Relaxed structures from a DFT study of Zn on Al's site in Al2O3 (R-3c)

They can include metastable forms and reference structures, such as a clean host or a free molecule. Learned potentials proposed many of the starting structures, and made any amorphous part.

A periodic cell (Al75O114Zn, charge +1, net moment 2 μB), relaxed in HSE06:
190
Lattice="4.7529 10.9763 -4.3267 7.1293 -9.6043 -4.3267 -11.8822 -1.372 -4.3267" pbc="T T T"
O -0.732 -1.478 -11.899
O -0.928 1.372 -11.894
O 1.667 0.061 -11.818
Al -0.057 0.003 -11.028
Al -0.002 -2.748 -10.583
Al -2.394 1.38 -10.573
Al 2.375 1.372 -10.505
O -1.649 -5.364 -9.738
O -3.831 -4.116 -9.736
O 0.921 -4.11 -9.736
O 3.104 -2.857 -9.733
O -1.648 -2.848 -9.737
O -4.029 -1.26 -9.736
O 0.733 -1.252 -9.749
O 5.477 -1.27 -9.73
O -1.464 0.006 -9.73
O 3.3 -0.007 -9.721
O -4.033 1.26 -9.734
O 0.718 1.259 -9.721
O 5.468 1.262 -9.748
O -1.652 2.854 -9.733
O 3.106 2.863 -9.721
O -3.832 4.114 -9.735
O 0.923 4.105 -9.748
O -1.646 5.371 -9.736
Al -4.752 -5.485 -8.897
Al -0.001 -5.472 -8.895
Al -2.382 -1.372 -8.891
Al 2.377 -1.382 -8.881
Al 7.129 -1.376 -8.892
Al -4.756 2.745 -8.893
Al -0.011 2.746 -8.882
Al 4.758 2.75 -8.882
Al -2.363 6.851 -8.895
Al -4.8 -8.226 -8.431
Al -2.376 -4.112 -8.416
Al 2.378 -4.117 -8.412
Al -4.753 -0.001 -8.415
Al -0.003 0.006 -8.392
Al 4.747 -0.004 -8.393
Al 9.498 -0.001 -8.416
Al -2.38 4.113 -8.411
Al 2.38 4.114 -8.393
Al -4.737 8.187 -8.432
O -5.485 -6.749 -7.573
O -0.727 -6.746 -7.568
O -3.293 -5.49 -7.572
O 1.454 -5.487 -7.57
O -5.477 -4.232 -7.574
O -0.728 -4.226 -7.571
O 4.024 -4.228 -7.571
O -3.102 -2.633 -7.573
O 1.645 -2.631 -7.574
O 6.4 -2.632 -7.572
O -5.672 -1.373 -7.57
O -0.919 -1.372 -7.575
O 3.829 -1.375 -7.565
O 8.581 -1.37 -7.573
O -3.105 -0.113 -7.572
O 1.648 -0.112 -7.568
O 6.397 -0.109 -7.574
O -5.479 1.483 -7.572
O -0.731 1.486 -7.564
O 4.022 1.484 -7.568
O 8.774 1.483 -7.571
O -3.299 2.743 -7.571
O 1.453 2.742 -7.568
O 6.206 2.741 -7.574
O -5.481 4.005 -7.572
O -0.727 4.004 -7.574
O 4.026 4.004 -7.565
O 8.774 4.003 -7.57
O -7.859 5.605 -7.574
O -3.104 5.598 -7.57
O 1.646 5.595 -7.575
O -5.675 6.857 -7.573
O -0.922 6.857 -7.571
O -3.104 8.116 -7.568
O -0.892 -9.563 -7.493
O -3.158 -8.339 -7.492
Al -7.122 1.379 -6.751
Al -7.135 -6.859 -6.728
Al 2.377 -6.859 -6.728
Al -2.349 -6.816 -6.703
Al -4.746 -2.75 -6.732
Al -0.002 -2.742 -6.729
Al 4.753 -2.746 -6.729
Al 9.504 -2.734 -6.732
Al -2.38 1.37 -6.729
Al 2.375 1.372 -6.721
Al 7.125 1.37 -6.729
Al -4.754 5.484 -6.728
Al 0 5.487 -6.729
Al 4.751 5.49 -6.729
Al -2.355 9.556 -6.703
Al 2.377 -9.604 -6.256
Al -4.757 -5.487 -6.256
Al 4.743 -5.482 -6.253
Al -7.101 -1.377 -6.263
Al -4.745 2.747 -6.253
Al -9.518 2.772 -6.262
Al 7.126 6.849 -6.253
Al 0.013 -5.48 -6.247
Al -2.379 -1.373 -6.249
Al 2.375 -1.374 -6.242
Al 7.128 -1.373 -6.249
Al -0.003 2.744 -6.242
Al 4.752 2.745 -6.242
Al -2.378 6.842 -6.246
Al 2.375 6.86 -6.249
O 3.096 -8.123 -5.409
O 0.919 -6.859 -5.407
O 5.655 -6.86 -5.408
O -1.642 -5.598 -5.403
O 3.1 -5.601 -5.408
O 7.857 -5.611 -5.398
O -8.772 -4.022 -5.408
O -4.021 -4.011 -5.411
O 0.729 -4 -5.408
O 5.481 -4.006 -5.409
O -6.2 -2.753 -5.411
O -1.456 -2.743 -5.409
O 3.297 -2.746 -5.407
O -8.731 -1.569 -5.406
O -4.027 -1.487 -5.409
O 0.727 -1.481 -5.404
O 5.481 -1.485 -5.41
O -6.413 0.115 -5.398
O -1.653 0.11 -5.41
O 3.101 0.111 -5.402
O -3.836 1.37 -5.409
O 0.92 1.373 -5.402
O 5.669 1.371 -5.404
O -8.538 1.456 -5.407
O -6.393 2.647 -5.408
O -1.652 2.632 -5.407
O 3.103 2.63 -5.402
O -4.026 4.229 -5.408
O 0.728 4.225 -5.404
O 5.48 4.229 -5.407
O -1.455 5.482 -5.408
O 3.296 5.49 -5.41
O 0.726 6.746 -5.409
O 5.479 6.751 -5.409
O 3.1 8.345 -5.409
O 0.911 9.602 -5.411
Al 4.736 -8.241 -4.568
Al -2.376 -4.114 -4.565
Al 2.377 -4.116 -4.567
Zn -9.507 0 -4.606
Al -4.753 -0.005 -4.57
Al -0.006 0.001 -4.572
Al 4.751 -0.005 -4.571
Al -2.379 4.114 -4.567
Al 2.378 4.118 -4.571
Al 4.746 8.232 -4.57
Al 2.373 -6.858 -4.085
Al -4.752 -2.749 -4.089
Al -0.003 -2.746 -4.088
Al 4.755 -2.75 -4.089
Al -7.103 1.407 -4.104
Al -2.384 1.371 -4.089
Al 2.375 1.372 -4.081
Al -0.002 5.49 -4.088
Al 4.754 5.493 -4.089
O 4.028 -1.265 -3.252
O -0.735 1.258 -3.252
O 3.831 4.122 -3.253
O 1.646 -5.377 -3.244
O -0.924 -4.117 -3.246
O 3.83 -4.118 -3.246
O -3.107 -2.86 -3.246
O 1.645 -2.859 -3.245
O -5.487 -1.266 -3.245
O -0.732 -1.264 -3.243
O -3.304 -0.003 -3.247
O 1.454 0.003 -3.229
O -5.481 1.262 -3.246
O 4.02 1.258 -3.229
O -3.107 2.856 -3.245
O 1.65 2.853 -3.229
O -0.924 4.118 -3.245
O 1.646 5.379 -3.243
Al -2.388 -1.378 -2.406
Al 2.376 -1.385 -2.425
Al -0.013 2.749 -2.425
Al -0.021 -0.025 -1.936
O 0.927 -1.367 -1.071
O -1.662 -0.117 -1.084
O 0.629 1.482 -1.079

A periodic cell (Al75O114Zn, net moment 1 μB), relaxed in HSE06:
190
Lattice="4.7529 10.9763 -4.3267 7.1293 -9.6043 -4.3267 -11.8822 -1.372 -4.3267" pbc="T T T"
O -0.731 -1.487 -11.896
O 1.647 0.112 -11.901
O -0.92 1.372 -11.902
Al -0.002 -0.001 -11.059
Al 0 -2.746 -10.576
Al -2.375 1.373 -10.577
Al 2.375 1.373 -10.581
O -1.647 -5.375 -9.735
O -3.832 -4.114 -9.733
O 0.921 -4.117 -9.733
O -1.647 -2.857 -9.735
O 3.104 -2.85 -9.729
O -4.018 -1.26 -9.738
O 0.725 -1.261 -9.738
O 5.475 -1.26 -9.729
O -1.455 -0.001 -9.739
O 3.297 0.001 -9.738
O -4.02 1.262 -9.734
O 0.727 1.26 -9.741
O 5.479 1.261 -9.735
O -1.65 2.859 -9.741
O 3.103 2.857 -9.742
O -3.832 4.116 -9.734
O 0.919 4.118 -9.743
O -1.651 5.379 -9.734
Al -4.755 -5.484 -8.89
Al 0.002 -5.49 -8.893
Al -2.372 -1.373 -8.894
Al 2.37 -1.364 -8.904
Al 7.127 -1.371 -8.891
Al -4.751 2.744 -8.892
Al -0.002 2.746 -8.903
Al 4.749 2.746 -8.899
Al -2.377 6.861 -8.891
Al -4.752 -8.229 -8.411
Al -2.376 -4.117 -8.414
Al 2.375 -4.117 -8.415
Al -4.739 0.003 -8.41
Al -0.002 0.004 -8.414
Al 4.752 0.008 -8.413
Al 9.505 -0.001 -8.413
Al -2.377 4.119 -8.414
Al 2.376 4.12 -8.42
Al -4.759 8.231 -8.411
O -0.923 -9.606 -7.573
O -3.104 -8.344 -7.577
O -0.727 -6.751 -7.575
O -5.484 -6.748 -7.571
O -3.298 -5.487 -7.573
O 1.456 -5.489 -7.572
O -5.481 -4.23 -7.569
O -0.729 -4.232 -7.574
O 4.02 -4.222 -7.568
O -3.095 -2.636 -7.57
O 1.641 -2.637 -7.575
O 6.399 -2.631 -7.568
O -5.632 -1.389 -7.569
O -0.919 -1.372 -7.573
O 3.829 -1.364 -7.556
O 8.583 -1.37 -7.57
O -3.098 -0.112 -7.571
O 1.653 -0.117 -7.58
O 6.4 -0.111 -7.57
O -5.462 1.489 -7.568
O -0.743 1.49 -7.594
O 4.019 1.484 -7.576
O 8.779 1.484 -7.572
O -3.294 2.749 -7.57
O 6.21 2.741 -7.573
O 1.445 2.754 -7.594
O -5.481 4.005 -7.571
O -0.732 4.011 -7.575
O 4.032 4.012 -7.589
O 8.778 4.004 -7.572
O -7.856 5.597 -7.57
O -3.106 5.602 -7.57
O 1.647 5.6 -7.573
O -5.674 6.857 -7.566
O -0.924 6.861 -7.569
O -3.107 8.122 -7.572
Al -7.131 -6.861 -6.73
Al -2.377 -6.86 -6.735
Al 2.377 -6.86 -6.729
Al -4.739 -2.753 -6.725
Al -0.013 -2.752 -6.73
Al 4.755 -2.744 -6.721
Al 9.506 -2.739 -6.73
Al -7.109 1.38 -6.724
Al -2.376 1.373 -6.731
Al 2.354 1.398 -6.728
Al 7.133 1.37 -6.729
Al -4.754 5.487 -6.73
Al -0.001 5.49 -6.73
Al 4.751 5.488 -6.732
Al -2.377 9.604 -6.73
Al 2.346 -1.409 -6.273
Al 4.764 2.746 -6.262
Al -0.013 2.75 -6.264
Al 2.375 -9.602 -6.246
Al -4.756 -5.489 -6.25
Al 0 -5.491 -6.25
Al 4.746 -5.483 -6.249
Al -7.114 -1.366 -6.232
Al -2.376 -1.37 -6.248
Al 7.131 -1.37 -6.248
Al -4.745 2.746 -6.249
Al -9.506 2.753 -6.241
Al -2.378 6.861 -6.248
Al 2.374 6.86 -6.249
Al 7.127 6.853 -6.248
O 3.157 0.088 -5.461
O 0.874 1.342 -5.494
O 3.105 2.681 -5.482
O 3.105 -8.12 -5.406
O 0.922 -6.861 -5.411
O 5.669 -6.858 -5.408
O -1.651 -5.599 -5.413
O 3.102 -5.6 -5.407
O 7.852 -5.595 -5.397
O -8.778 -4.009 -5.407
O -4.026 -4.007 -5.408
O 0.725 -4.008 -5.409
O 5.477 -4.001 -5.405
O -6.206 -2.745 -5.403
O -1.458 -2.748 -5.412
O 3.291 -2.746 -5.408
O -8.781 -1.484 -5.415
O -4.019 -1.487 -5.4
O 0.723 -1.492 -5.413
O 5.483 -1.481 -5.402
O -6.386 0.113 -5.383
O -1.654 0.112 -5.409
O -8.583 1.368 -5.417
O -3.829 1.374 -5.405
O 5.684 1.373 -5.41
O -6.397 2.634 -5.409
O -1.653 2.637 -5.41
O -4.025 4.232 -5.407
O 0.722 4.23 -5.413
O 5.485 4.227 -5.411
O -1.459 5.491 -5.406
O 3.298 5.492 -5.41
O 0.724 6.75 -5.408
O 5.48 6.745 -5.407
O 3.099 8.341 -5.404
O 0.918 9.605 -5.406
Al 4.752 -8.234 -4.565
Al -2.378 -4.117 -4.566
Al 2.372 -4.12 -4.563
Al -9.507 -0.001 -4.573
Al -4.743 0 -4.558
Al 0.003 0.004 -4.576
Al -2.377 4.118 -4.565
Al 2.377 4.114 -4.581
Al 4.748 8.225 -4.563
Al 4.798 0.008 -4.526
Al 2.376 -6.863 -4.086
Al -4.754 -2.744 -4.083
Al -0.004 -2.744 -4.082
Al 4.75 -2.743 -4.081
Al -7.124 1.367 -4.084
Al -2.374 1.373 -4.088
Al -0.001 5.489 -4.086
Al 4.752 5.483 -4.088
Zn 2.384 1.372 -4.006
O -0.726 1.262 -3.251
O 3.831 4.108 -3.251
O 1.649 -5.383 -3.244
O -0.924 -4.118 -3.246
O 3.831 -4.117 -3.244
O -3.109 -2.86 -3.242
O 1.646 -2.871 -3.242
O -5.479 -1.263 -3.237
O -0.756 -1.274 -3.249
O 4.027 -1.259 -3.245
O 1.391 -0.101 -3.231
O -3.299 0.003 -3.242
O 4.157 1.246 -3.215
O -5.479 1.262 -3.237
O -3.105 2.858 -3.244
O 1.603 2.942 -3.228
O -0.931 4.123 -3.241
O 1.649 5.39 -3.248
Al -2.386 -1.376 -2.402
Al 2.379 -1.392 -2.396
Al -0.027 2.744 -2.391
Al -0.006 -0.018 -1.923
O 0.916 -1.384 -1.064
O -1.652 -0.113 -1.081
O 0.727 1.482 -1.093

A periodic cell (Al75O114Zn, charge -1), relaxed in HSE06:
190
Lattice="4.7529 10.9763 -4.3267 7.1293 -9.6043 -4.3267 -11.8822 -1.372 -4.3267" pbc="T T T"
O -0.732 -1.485 -11.892
O 1.647 0.113 -11.9
O -0.92 1.374 -11.901
Al -0.001 0 -11.055
Al 0.003 -2.744 -10.574
Al -2.375 1.373 -10.575
Al 2.376 1.372 -10.58
O -1.649 -5.373 -9.731
O -3.833 -4.107 -9.725
O 0.919 -4.119 -9.733
O -1.646 -2.854 -9.733
O 3.1 -2.857 -9.74
O -4.017 -1.259 -9.738
O 0.728 -1.262 -9.738
O 5.481 -1.258 -9.739
O -1.455 -0.001 -9.739
O 3.298 0 -9.744
O -4.018 1.263 -9.734
O 0.726 1.26 -9.744
O 5.481 1.262 -9.738
O -1.649 2.86 -9.74
O 3.103 2.857 -9.744
O -3.832 4.116 -9.734
O 0.919 4.116 -9.738
O -1.651 5.379 -9.733
Al -4.758 -5.479 -8.885
Al -0.001 -5.491 -8.892
Al -2.373 -1.369 -8.89
Al 2.377 -1.368 -8.892
Al 7.124 -1.37 -8.89
Al -4.752 2.742 -8.892
Al 0.003 2.742 -8.892
Al 4.748 2.743 -8.892
Al -2.379 6.862 -8.892
Al -4.75 -8.225 -8.414
Al -2.374 -4.117 -8.412
Al 2.374 -4.115 -8.414
Al -4.756 -0.009 -8.409
Al 0.008 0.005 -8.407
Al 4.744 0.005 -8.407
Al 9.505 0.003 -8.412
Al -2.375 4.117 -8.414
Al 2.376 4.106 -8.407
Al -4.761 8.232 -8.414
O -0.922 -9.606 -7.573
O -3.103 -8.343 -7.573
O -0.727 -6.751 -7.574
O -5.485 -6.748 -7.564
O -3.297 -5.484 -7.565
O 1.456 -5.49 -7.572
O -5.482 -4.232 -7.567
O -0.725 -4.229 -7.572
O 4.018 -4.227 -7.571
O -3.093 -2.636 -7.567
O 1.646 -2.639 -7.575
O 6.402 -2.63 -7.571
O -5.633 -1.4 -7.573
O -0.919 -1.371 -7.572
O 3.838 -1.393 -7.601
O 8.581 -1.36 -7.567
O -3.103 -0.114 -7.571
O 1.654 -0.117 -7.585
O 6.399 -0.109 -7.572
O -5.461 1.49 -7.567
O -0.75 1.489 -7.601
O 4.027 1.491 -7.585
O 8.777 1.487 -7.572
O -3.294 2.749 -7.571
O 1.447 2.742 -7.585
O 6.214 2.745 -7.575
O -5.481 4.006 -7.571
O -0.733 4.01 -7.575
O 4.04 4.021 -7.601
O 8.778 4.006 -7.572
O -7.853 5.601 -7.567
O -3.106 5.6 -7.572
O 1.648 5.597 -7.572
O -5.673 6.857 -7.564
O -0.924 6.859 -7.572
O -3.107 8.121 -7.574
Al -7.131 -6.859 -6.729
Al -2.377 -6.86 -6.728
Al 2.377 -6.86 -6.729
Al -4.741 -2.752 -6.729
Al 0.002 -2.744 -6.726
Al 4.752 -2.741 -6.731
Al 9.506 -2.729 -6.729
Al -7.113 1.379 -6.727
Al -2.374 1.371 -6.731
Al 2.376 1.372 -6.651
Al 7.128 1.374 -6.726
Al -4.754 5.487 -6.729
Al -0.002 5.486 -6.726
Al 4.75 5.487 -6.731
Al -2.377 9.604 -6.728
Al 4.748 -5.482 -6.25
Al -7.108 -1.365 -6.254
Al 2.38 -1.372 -6.259
Al -4.746 2.744 -6.25
Al -0.002 2.741 -6.259
Al 4.75 2.747 -6.259
Al -9.524 2.76 -6.254
Al 7.125 6.854 -6.25
Al 2.374 -9.601 -6.247
Al -4.755 -5.491 -6.247
Al -0.001 -5.49 -6.249
Al -2.372 -1.371 -6.244
Al 7.126 -1.368 -6.244
Al -2.379 6.862 -6.249
Al 2.374 6.856 -6.244
O 3.152 0.068 -5.484
O 0.858 1.352 -5.484
O 3.118 2.696 -5.484
O 3.107 -8.12 -5.406
O 0.924 -6.863 -5.413
O 5.669 -6.856 -5.407
O -1.651 -5.6 -5.413
O 3.103 -5.6 -5.408
O 7.845 -5.583 -5.379
O -8.78 -4.011 -5.407
O -4.026 -4.008 -5.406
O 0.725 -4.012 -5.407
O 5.478 -4.002 -5.406
O -1.459 -2.752 -5.411
O 3.295 -2.753 -5.412
O -6.205 -2.746 -5.404
O -8.779 -1.485 -5.414
O -4.017 -1.488 -5.398
O 0.724 -1.497 -5.413
O 5.483 -1.486 -5.407
O -6.382 0.113 -5.379
O -1.652 0.111 -5.407
O -8.584 1.373 -5.414
O -3.829 1.373 -5.406
O 5.687 1.376 -5.413
O -6.396 2.634 -5.407
O -1.656 2.639 -5.412
O -4.026 4.229 -5.408
O 0.717 4.238 -5.413
O 5.489 4.231 -5.412
O -1.461 5.494 -5.407
O 3.298 5.491 -5.407
O 5.479 6.746 -5.406
O 0.722 6.755 -5.411
O 3.096 8.339 -5.398
O 0.917 9.606 -5.406
Al 4.755 -8.231 -4.566
Al -2.377 -4.121 -4.563
Al 2.373 -4.116 -4.565
Al -9.506 0 -4.576
Al -4.743 0 -4.558
Al 0.024 0.012 -4.574
Al 4.73 0.015 -4.574
Al -2.376 4.119 -4.565
Al 2.374 4.089 -4.574
Al 4.747 8.224 -4.558
Al 2.376 -6.862 -4.087
Al -4.756 -2.746 -4.085
Al -0.007 -2.737 -4.082
Al 4.749 -2.736 -4.089
Al -7.125 1.366 -4.088
Al -2.368 1.371 -4.089
Al 0.009 5.49 -4.082
Al 4.747 5.482 -4.089
Zn 2.376 1.372 -3.915
O 1.651 -5.382 -3.244
O -0.924 -4.117 -3.244
O 3.832 -4.117 -3.245
O -3.114 -2.864 -3.241
O 1.644 -2.876 -3.24
O -5.478 -1.263 -3.238
O -0.773 -1.282 -3.246
O 4.022 -1.264 -3.244
O 1.366 -0.123 -3.208
O -3.301 0.003 -3.241
O 4.175 1.245 -3.208
O -5.479 1.263 -3.237
O -0.73 1.265 -3.244
O -3.106 2.855 -3.245
O 1.586 2.994 -3.208
O -0.937 4.13 -3.24
O 3.836 4.116 -3.244
O 1.652 5.426 -3.246
Al -2.39 -1.379 -2.403
Al 2.373 -1.39 -2.4
Al -0.014 2.755 -2.4
Al -0.005 -0.023 -1.927
O 0.912 -1.39 -1.052
O -1.653 -0.114 -1.077
O 0.726 1.485 -1.088

A periodic cell (Al75O114Zn, net moment 1 μB), relaxed in DD-r2SCAN (32.2% exact exchange):
190
Lattice="4.7188 10.8976 -4.2966 7.0782 -9.5354 -4.2966 -11.797 -1.3622 -4.2966" pbc="T T T"
O -0.726 -1.473 -11.816
O 1.635 0.112 -11.819
O -0.913 1.365 -11.821
Al -0.003 0.001 -10.985
Al 0 -2.726 -10.509
Al -2.358 1.363 -10.506
Al 2.356 1.366 -10.511
O -1.638 -5.335 -9.668
O -3.807 -4.078 -9.66
O 0.914 -4.09 -9.671
O -1.634 -2.834 -9.67
O 3.081 -2.828 -9.664
O 0.718 -1.251 -9.676
O 5.433 -1.25 -9.66
O -3.987 -1.249 -9.669
O -1.446 0 -9.671
O 3.272 0.002 -9.673
O -3.991 1.255 -9.666
O 0.722 1.252 -9.673
O 5.436 1.254 -9.665
O -1.64 2.837 -9.672
O 3.08 2.833 -9.672
O -3.806 4.087 -9.666
O 0.911 4.088 -9.675
O -1.641 5.341 -9.664
Al 2.348 -1.35 -8.861
Al -0.003 -5.453 -8.835
Al -4.724 -5.439 -8.821
Al -2.353 -1.364 -8.831
Al 7.076 -1.36 -8.83
Al -4.719 2.727 -8.83
Al -0.005 2.728 -8.839
Al 4.714 2.729 -8.832
Al -2.361 6.811 -8.828
Al -4.72 -8.164 -8.355
Al -2.363 -4.089 -8.36
Al 2.357 -4.097 -8.366
Al -4.692 0.011 -8.351
Al -0.003 0.005 -8.357
Al 4.718 0.007 -8.36
Al 9.438 0.003 -8.358
Al -2.361 4.09 -8.355
Al 2.358 4.093 -8.364
Al -4.726 8.174 -8.357
O -0.916 -9.536 -7.523
O -3.083 -8.283 -7.523
O -5.45 -6.698 -7.512
O -0.725 -6.705 -7.524
O 1.444 -5.453 -7.523
O -3.276 -5.443 -7.515
O -5.445 -4.197 -7.513
O -0.728 -4.206 -7.524
O 3.985 -4.189 -7.518
O -3.07 -2.617 -7.516
O 1.615 -2.632 -7.539
O 6.351 -2.608 -7.516
O -5.574 -1.378 -7.509
O -0.911 -1.363 -7.522
O 3.799 -1.354 -7.497
O 8.52 -1.35 -7.517
O -3.07 -0.108 -7.517
O 1.64 -0.12 -7.53
O 6.35 -0.108 -7.517
O -5.422 1.477 -7.515
O -0.734 1.479 -7.537
O 3.982 1.458 -7.511
O 8.715 1.475 -7.52
O -3.269 2.729 -7.517
O 1.429 2.741 -7.544
O 6.16 2.717 -7.519
O -5.443 3.976 -7.521
O -0.73 3.982 -7.522
O 4.001 3.979 -7.54
O 8.712 3.975 -7.519
O -7.797 5.56 -7.52
O -3.086 5.562 -7.518
O 1.633 5.559 -7.522
O -5.631 6.81 -7.516
O -0.918 6.813 -7.517
O -3.086 8.066 -7.521
Al -7.082 -6.813 -6.681
Al -2.363 -6.809 -6.688
Al 2.36 -6.813 -6.683
Al -4.698 -2.737 -6.672
Al -0.03 -2.742 -6.685
Al 4.727 -2.73 -6.674
Al 9.439 -2.709 -6.687
Al -7.06 1.372 -6.68
Al -2.354 1.365 -6.681
Al 2.321 1.413 -6.681
Al 7.081 1.361 -6.682
Al -4.722 5.447 -6.688
Al -0.003 5.449 -6.681
Al 4.714 5.443 -6.685
Al -2.362 9.537 -6.685
Al 2.305 -1.463 -6.273
Al 2.357 -9.533 -6.203
Al -4.724 -5.452 -6.205
Al -0.001 -5.458 -6.21
Al 4.709 -5.444 -6.207
Al -7.062 -1.354 -6.176
Al -2.357 -1.357 -6.203
Al 7.083 -1.359 -6.208
Al -9.458 2.746 -6.207
Al -4.71 2.725 -6.207
Al -0.007 2.725 -6.213
Al 4.718 2.723 -6.207
Al -2.361 6.812 -6.207
Al 2.356 6.808 -6.204
Al 7.073 6.802 -6.206
O 3.2 0.003 -5.505
O 0.898 1.322 -5.451
O 3.082 -8.064 -5.368
O 0.914 -6.815 -5.374
O 5.626 -6.807 -5.371
O -1.639 -5.559 -5.376
O 3.078 -5.563 -5.371
O -8.714 -3.979 -5.375
O -3.998 -3.979 -5.368
O 0.717 -3.984 -5.375
O 5.435 -3.971 -5.366
O -6.162 -2.725 -5.365
O -1.449 -2.729 -5.375
O 3.262 -2.741 -5.378
O -8.717 -1.471 -5.379
O -3.988 -1.475 -5.36
O 0.723 -1.489 -5.383
O 5.449 -1.471 -5.361
O -1.632 0.111 -5.371
O -8.525 1.359 -5.387
O -3.798 1.364 -5.368
O 5.645 1.356 -5.368
O -6.351 2.615 -5.372
O -1.635 2.617 -5.37
O 3.086 2.64 -5.434
O -3.994 4.2 -5.371
O 0.715 4.201 -5.378
O 5.445 4.194 -5.374
O 3.272 5.447 -5.375
O -1.45 5.454 -5.369
O 0.716 6.706 -5.375
O 5.439 6.696 -5.371
O 3.077 8.28 -5.367
O 0.91 9.538 -5.37
O 7.787 -5.542 -5.34
O -6.338 0.113 -5.345
Al 4.72 -8.174 -4.536
Al -2.362 -4.088 -4.532
Al 2.35 -4.1 -4.53
Al -9.441 0.004 -4.542
Al -4.706 0.003 -4.524
Al 0.021 0.004 -4.546
Al 4.817 -0.001 -4.459
Al -2.356 4.091 -4.532
Al 2.356 4.073 -4.543
Al 4.714 8.167 -4.534
Al 2.358 -6.819 -4.058
Al -4.72 -2.724 -4.052
Al -0.005 -2.726 -4.054
Al 4.713 -2.732 -4.056
Al -7.074 1.358 -4.059
Al -2.349 1.361 -4.059
Al 4.713 5.443 -4.062
Al 0.006 5.454 -4.055
Zn 2.349 1.42 -3.856
O 1.635 -5.349 -3.223
O -0.917 -4.091 -3.224
O 3.802 -4.09 -3.222
O 1.634 -2.856 -3.222
O -3.087 -2.839 -3.22
O -5.44 -1.254 -3.214
O -0.75 -1.267 -3.229
O 4 -1.25 -3.233
O 1.397 -0.117 -3.227
O -3.273 0.004 -3.219
O 4.137 1.224 -3.201
O -5.44 1.253 -3.215
O -0.709 1.256 -3.231
O -3.082 2.835 -3.223
O 1.562 2.988 -3.183
O -0.933 4.106 -3.216
O 3.805 4.079 -3.23
O 1.639 5.391 -3.228
Al -2.366 -1.366 -2.387
Al 2.361 -1.386 -2.383
Al -0.024 2.743 -2.375
Al -0.001 -0.017 -1.921
O 0.91 -1.374 -1.06
O -1.637 -0.11 -1.077
O 0.725 1.473 -1.09
